Relaxed crystal structures

CuFeO2 (Pca21), relaxed in r2SCAN+U:
{"group": "Pca2_1", "cell": {"a": 5.82, "b": 7.424, "c": 5.279}, "sites": [["Fe", "4a", 0.4126, 0.1126, 0.2815], ["Cu", "4a", 0.7327, 0.4928, 0.2228], ["O", "4a", 0.3745, 0.0457, 0.6299], ["O", "4a", 0.4767, 0.3477, 0.2197]]}

CuFeO2 (I213), relaxed in r2SCAN+U:
{"group": "I2_13", "cell": {"a": 11.317}, "sites": [["Fe", "12b", 0.1616, 0, 0.25], ["Fe", "12b", 0.661, 0, 0.25], ["Cu", "24c", 0.1761, 0.4117, 0.0844], ["O", "24c", 0.1266, 0.262, 0.053], ["O", "24c", 0.237, 0.5547, 0.1289]]}

Cu3FeO3 (Pca21), relaxed in r2SCAN+U:
{"group": "Pca2_1", "cell": {"a": 5.919, "b": 11.946, "c": 5.41}, "sites": [["Fe", "4a", 0.4098, 0.0654, 0.2815], ["Cu", "4a", 0.7238, 0.3068, 0.2329], ["Cu", "4a", 0.2509, 0.3141, 0.2332], ["Cu", "4a", 0.0001, 0.5001, 0.4852], ["O", "4a", 0.3721, 0.0269, 0.6255], ["O", "4a", 0.482, 0.2108, 0.2264], ["O", "4a", 0.9827, 0.3948, 0.2354]]}

Cu4Fe2O5 (Pc), relaxed in r2SCAN+U:
{"group": "Pc", "cell": {"a": 10.202, "b": 5.801, "c": 5.412, "beta": 105.56}, "sites": [["Fe", "2a", 0.0814, 0.1652, 0.322], ["Fe", "2a", 0.918, 0.6661, 0.2417], ["Cu", "2a", 0.3785, 0.4829, 0.4246], ["Cu", "2a", 0.3856, 1.0106, 0.4286], ["Cu", "2a", 0.6099, 0.7492, 0.2835], ["Cu", "2a", 0.6118, 0.7493, 0.8044], ["O", "2a", 0.0353, 0.1153, 0.6404], ["O", "2a", 0.9638, 0.6138, 0.6059], ["O", "2a", 0.2573, 0.2423, 0.3539], ["O", "2a", 0.7426, 0.7542, 0.1117], ["O", "2a", 0.489, 0.7429, 0.4839]]}

Cu4Fe2O5 (Pc), relaxed in r2SCANh:
{"group": "Pc", "cell": {"a": 10.071, "b": 5.817, "c": 5.408, "beta": 105.82}, "sites": [["Fe", "2a", 0.0814, 0.1613, 0.322], ["Fe", "2a", 0.9197, 0.6618, 0.2417], ["Cu", "2a", 0.3767, 0.4855, 0.4239], ["Cu", "2a", 0.3838, 0.0065, 0.4275], ["Cu", "2a", 0.6111, 0.7472, 0.2848], ["Cu", "2a", 0.6134, 0.747, 0.8012], ["O", "2a", 0.035, 0.1234, 0.6413], ["O", "2a", 0.966, 0.6222, 0.6074], ["O", "2a", 0.2592, 0.2413, 0.3598], ["O", "2a", 0.742, 0.7462, 0.1102], ["O", "2a", 0.4889, 0.7428, 0.4822]]}

Cu4Co2O5 (Pc), relaxed in r2SCAN+U:
{"group": "Pc", "cell": {"a": 10.266, "b": 5.666, "c": 5.335, "beta": 104.92}, "sites": [["Co", "2a", 0.0814, 0.1712, 0.322], ["Co", "2a", 0.9205, 0.6708, 0.2442], ["Cu", "2a", 0.3763, 0.4821, 0.4645], ["Cu", "2a", 0.3834, -0.0047, 0.4658], ["Cu", "2a", 0.6199, 0.753, 0.3365], ["Cu", "2a", 0.6194, 0.7535, 0.8502], ["O", "2a", 0.0413, 0.121, 0.6474], ["O", "2a", 0.9641, 0.6214, 0.6149], ["O", "2a", 0.2603, 0.2339, 0.3879], ["O", "2a", 0.7469, 0.779, 0.1558], ["O", "2a", 0.4951, 0.7341, 0.5311]]}
